Relaxed crystal structures

Bi2SbTe2S (P-3m1), relaxed in r2SCAN+rVV10:
{"group": "P-3m1", "cell": {"a": 4.265, "c": 24.273}, "sites": [["Bi", "2c", 0, 0, 0.1376], ["Bi", "2d", "1/3", "2/3", 0.2795], ["Sb", "2d", "1/3", "2/3", 0.5318], ["Te", "2c", 0, 0, 0.3528], ["Te", "2d", "1/3", "2/3", 0.0646], ["S", "2d", "1/3", "2/3", 0.7911]]}
